Relaxed surfaces of MnFe6Co (P4/mmm)

Miller indices refer to the conventional cell with roughly a = 2.9 Å, c = 11.4 Å. A slab's termination, or an adsorbate's site, needn't be the most stable one. Unless it was free, the lattice is the bulk crystal's, which may come from another functional.

A (001) slab with H added as an adsorbate (10 Co, 60 Fe, 1 H and 10 Mn atoms, net moment 2.1 μB), relaxed in r2SCAN with the first 40 atoms held:
81
Lattice="2.8542 5.7085 0 -5.7085 2.8542 0 0 0 35.9449" pbc="T T F"
Fe -1.427 1.427 5.941
Fe -4.281 4.281 5.941
Fe -1.427 4.281 5.941
Fe 1.427 4.281 5.941
Fe -1.427 7.136 5.941
Fe 0 0 7.29
Fe -2.854 2.854 7.29
Fe 0 2.854 7.29
Fe -2.854 5.708 7.29
Fe 0 5.708 7.29
Fe -1.427 1.427 8.775
Fe -4.281 4.281 8.775
Fe -1.427 4.281 8.775
Fe 1.427 4.281 8.775
Fe -1.427 7.136 8.775
Co 0 0 10.162
Co -2.854 2.854 10.162
Co 0 2.854 10.162
Co -2.854 5.708 10.162
Co 0 5.708 10.162
Fe -1.427 1.427 11.553
Fe -4.281 4.281 11.553
Fe -1.427 4.281 11.553
Fe 1.427 4.281 11.553
Fe -1.427 7.136 11.553
Fe 0 0 13.02
Fe -2.854 2.854 13.02
Fe 0 2.854 13.02
Fe -2.854 5.708 13.02
Fe 0 5.708 13.02
Fe -1.427 1.427 14.427
Fe -4.281 4.281 14.427
Fe -1.427 4.281 14.427
Fe 1.427 4.281 14.427
Fe -1.427 7.136 14.427
Mn 0 0 15.972
Mn -2.854 2.854 15.972
Mn 0 2.854 15.972
Mn -2.854 5.708 15.972
Mn 0 5.708 15.972
Fe -1.427 1.427 17.476
Fe -4.281 4.281 17.477
Fe -1.427 4.281 17.477
Fe 1.427 4.281 17.477
Fe -1.427 7.136 17.477
Fe -0.001 0 18.9
Fe -2.854 2.854 18.9
Fe 0 2.854 18.9
Fe -2.854 5.709 18.899
Fe 0 5.709 18.9
Fe -1.427 1.427 20.359
Fe -4.281 4.282 20.359
Fe -1.427 4.282 20.359
Fe 1.427 4.281 20.359
Fe -1.428 7.136 20.359
Co -2.855 5.709 21.748
Co -0.001 0.001 21.751
Co -2.854 2.854 21.751
Co 0 2.854 21.751
Co 0 5.709 21.751
Fe -1.428 1.428 23.148
Fe -4.281 4.281 23.149
Fe -1.427 4.282 23.149
Fe 1.426 4.282 23.149
Fe -1.428 7.137 23.149
Fe -0.006 0.009 24.612
Fe -2.849 2.846 24.612
Fe -0.009 2.849 24.612
Fe -2.855 5.709 24.59
Fe 0.008 5.715 24.612
Fe -4.26 4.292 26.021
Fe -1.438 4.304 26.022
Fe 1.436 4.26 26.021
Fe -1.449 7.127 26.022
Fe -1.427 1.428 26.056
Mn -2.877 2.874 27.623
Mn 0.018 2.877 27.623
Mn -0.02 5.687 27.623
Mn -2.833 8.545 27.623
Mn -2.855 5.709 27.666
H -1.42 1.427 27.84

A (001) slab with N added as an adsorbate (10 Co, 60 Fe, 10 Mn and 1 N atoms, net moment 0.2 μB), relaxed in r2SCAN with the first 40 atoms held:
81
Lattice="2.8542 5.7085 0 -5.7085 2.8542 0 0 0 35.9449" pbc="T T F"
Fe -1.427 1.427 5.941
Fe -4.281 4.281 5.941
Fe -1.427 4.281 5.941
Fe 1.427 4.281 5.941
Fe -1.427 7.136 5.941
Fe 0 0 7.29
Fe -2.854 2.854 7.29
Fe 0 2.854 7.29
Fe -2.854 5.708 7.29
Fe 0 5.708 7.29
Fe -1.427 1.427 8.775
Fe -4.281 4.281 8.775
Fe -1.427 4.281 8.775
Fe 1.427 4.281 8.775
Fe -1.427 7.136 8.775
Co 0 0 10.162
Co -2.854 2.854 10.162
Co 0 2.854 10.162
Co -2.854 5.708 10.162
Co 0 5.708 10.162
Fe -1.427 1.427 11.553
Fe -4.281 4.281 11.553
Fe -1.427 4.281 11.553
Fe 1.427 4.281 11.553
Fe -1.427 7.136 11.553
Fe 0 0 13.02
Fe -2.854 2.854 13.02
Fe 0 2.854 13.02
Fe -2.854 5.708 13.02
Fe 0 5.708 13.02
Fe -1.427 1.427 14.427
Fe -4.281 4.281 14.427
Fe -1.427 4.281 14.427
Fe 1.427 4.281 14.427
Fe -1.427 7.136 14.427
Mn 0 0 15.972
Mn -2.854 2.854 15.972
Mn 0 2.854 15.972
Mn -2.854 5.708 15.972
Mn 0 5.708 15.972
Fe -1.427 1.427 17.471
Fe -4.282 4.28 17.475
Fe -1.426 4.281 17.475
Fe 1.426 4.282 17.475
Fe -1.426 7.137 17.475
Fe -0.001 0.001 18.895
Fe -2.854 2.854 18.895
Fe -0.001 2.854 18.895
Fe -2.854 5.708 18.894
Fe 0.001 5.709 18.895
Fe -1.427 1.427 20.349
Fe -4.281 4.281 20.35
Fe -1.427 4.281 20.35
Fe 1.427 4.281 20.35
Fe -1.427 7.136 20.35
Co 0 0 21.744
Co -2.854 2.855 21.744
Co 0 2.854 21.744
Co -2.854 5.708 21.741
Co 0 5.709 21.744
Fe -1.427 1.427 23.133
Fe -4.278 4.282 23.138
Fe -1.428 4.285 23.138
Fe 1.428 4.278 23.138
Fe -1.431 7.135 23.138
Fe -0.002 0.002 24.598
Fe -2.852 2.852 24.598
Fe -0.002 2.852 24.598
Fe -2.854 5.708 24.584
Fe 0.002 5.711 24.598
Fe -1.427 1.427 25.903
Fe 1.429 4.232 26.024
Fe -4.232 4.284 26.024
Fe -1.429 4.331 26.024
Fe -1.476 7.133 26.024
Mn -0.032 0.049 27.609
Mn -2.822 2.805 27.609
Mn -0.049 2.822 27.609
Mn 0.049 5.741 27.609
Mn -2.854 5.708 27.69
N -1.427 1.427 27.92

A (001) slab with N added as an adsorbate (10 Co, 60 Fe, 10 Mn and 1 N atoms, net moment 3.1 μB), relaxed in r2SCAN with the first 40 atoms held:
81
Lattice="2.8542 5.7085 0 -5.7085 2.8542 0 0 0 35.9449" pbc="T T F"
Mn 0 0 5.799
Mn -2.854 2.854 5.799
Mn 0 2.854 5.799
Mn -2.854 5.708 5.799
Mn 0 5.708 5.799
Fe -1.427 1.427 7.425
Fe -4.281 4.281 7.425
Fe -1.427 4.281 7.425
Fe 1.427 4.281 7.425
Fe -1.427 7.136 7.425
Fe 0 0 8.852
Fe -2.854 2.854 8.852
Fe 0 2.854 8.852
Fe -2.854 5.708 8.852
Fe 0 5.708 8.852
Fe -1.427 1.427 10.309
Fe -4.281 4.281 10.309
Fe -1.427 4.281 10.309
Fe 1.427 4.281 10.309
Fe -1.427 7.136 10.309
Co 0 0 11.7
Co -2.854 2.854 11.7
Co 0 2.854 11.7
Co -2.854 5.708 11.7
Co 0 5.708 11.7
Fe -1.427 1.427 13.096
Fe -4.281 4.281 13.096
Fe -1.427 4.281 13.096
Fe 1.427 4.281 13.096
Fe -1.427 7.136 13.096
Fe 0 0 14.551
Fe -2.854 2.854 14.551
Fe 0 2.854 14.551
Fe -2.854 5.708 14.551
Fe 0 5.708 14.551
Fe -1.427 1.427 15.972
Fe -4.281 4.281 15.972
Fe -1.427 4.281 15.972
Fe 1.427 4.281 15.972
Fe -1.427 7.136 15.972
Mn -0.001 0.001 17.469
Mn -2.855 2.855 17.469
Mn -0.001 2.855 17.465
Mn -2.855 5.71 17.469
Mn -0.001 5.709 17.469
Fe -1.428 1.428 19.009
Fe -4.283 4.284 19.009
Fe -1.429 4.282 19.009
Fe 1.424 4.283 19.009
Fe -1.429 7.137 19.011
Fe -0.003 0.003 20.416
Fe -2.857 2.856 20.416
Fe -0.003 2.856 20.412
Fe -2.858 5.711 20.416
Fe -0.003 5.71 20.416
Fe -1.43 1.43 21.88
Fe -4.285 4.285 21.88
Fe -1.432 4.283 21.88
Fe 1.422 4.285 21.88
Fe -1.431 7.138 21.877
Co -0.001 0.003 23.281
Co -2.859 2.853 23.281
Co -0.005 2.858 23.265
Co -2.859 5.716 23.281
Co -0.009 5.712 23.281
Fe -1.439 1.421 24.665
Fe -4.278 4.278 24.665
Fe -1.442 4.291 24.665
Fe 1.428 4.294 24.665
Fe -1.433 7.139 24.683
Fe -0.006 2.857 26.003
Fe -2.87 2.862 26.171
Fe -2.851 5.707 26.172
Fe -0.001 5.721 26.172
Fe 2.843 5.702 26.171
Fe -1.434 7.139 27.52
Fe -1.355 1.466 27.552
Fe -1.397 4.206 27.553
Fe 1.341 4.247 27.554
Fe -4.325 4.365 27.553
N -0.009 2.857 28.009

A (001) slab (10 Co, 60 Fe and 10 Mn atoms, net moment 2.6 μB), relaxed in r2SCAN with the first 40 atoms held:
80
Lattice="2.8542 5.7085 0 -5.7085 2.8542 0 0 0 35.9449" pbc="T T F"
Fe -1.427 1.427 5.941
Fe -4.281 4.281 5.941
Fe -1.427 4.281 5.941
Fe 1.427 4.281 5.941
Fe -1.427 7.136 5.941
Fe 0 0 7.29
Fe -2.854 2.854 7.29
Fe 0 2.854 7.29
Fe -2.854 5.708 7.29
Fe 0 5.708 7.29
Fe -1.427 1.427 8.775
Fe -4.281 4.281 8.775
Fe -1.427 4.281 8.775
Fe 1.427 4.281 8.775
Fe -1.427 7.136 8.775
Co 0 0 10.162
Co -2.854 2.854 10.162
Co 0 2.854 10.162
Co -2.854 5.708 10.162
Co 0 5.708 10.162
Fe -1.427 1.427 11.553
Fe -4.281 4.281 11.553
Fe -1.427 4.281 11.553
Fe 1.427 4.281 11.553
Fe -1.427 7.136 11.553
Fe 0 0 13.02
Fe -2.854 2.854 13.02
Fe 0 2.854 13.02
Fe -2.854 5.708 13.02
Fe 0 5.708 13.02
Fe -1.427 1.427 14.427
Fe -4.281 4.281 14.427
Fe -1.427 4.281 14.427
Fe 1.427 4.281 14.427
Fe -1.427 7.136 14.427
Mn 0 0 15.972
Mn -2.854 2.854 15.972
Mn 0 2.854 15.972
Mn -2.854 5.708 15.972
Mn 0 5.708 15.972
Fe -1.427 1.427 17.475
Fe -4.281 4.281 17.475
Fe -1.427 4.281 17.475
Fe 1.427 4.281 17.475
Fe -1.427 7.136 17.475
Fe 0 0 18.9
Fe -2.854 2.854 18.9
Fe 0 2.854 18.9
Fe -2.854 5.708 18.9
Fe 0 5.709 18.9
Fe -1.427 1.427 20.36
Fe -4.281 4.281 20.359
Fe -1.427 4.282 20.359
Fe 1.427 4.281 20.359
Fe -1.428 7.136 20.359
Co 0 0 21.752
Co -2.855 2.854 21.752
Co 0 2.855 21.752
Co -2.854 5.708 21.752
Co 0 5.708 21.752
Fe -1.427 1.427 23.151
Fe -4.281 4.282 23.152
Fe -1.428 4.282 23.152
Fe 1.428 4.281 23.152
Fe -1.428 7.135 23.152
Fe 0 0 24.609
Fe -2.854 2.855 24.609
Fe 0 2.854 24.609
Fe -2.854 5.708 24.605
Fe 0 5.708 24.609
Fe -1.427 1.427 26.034
Fe -4.281 4.281 26.035
Fe -1.427 4.282 26.035
Fe 1.427 4.281 26.035
Fe -1.427 7.136 26.035
Mn -0.001 0.001 27.663
Mn -2.853 2.854 27.663
Mn -0.001 2.853 27.663
Mn -2.854 5.708 27.66
Mn 0.001 5.71 27.663
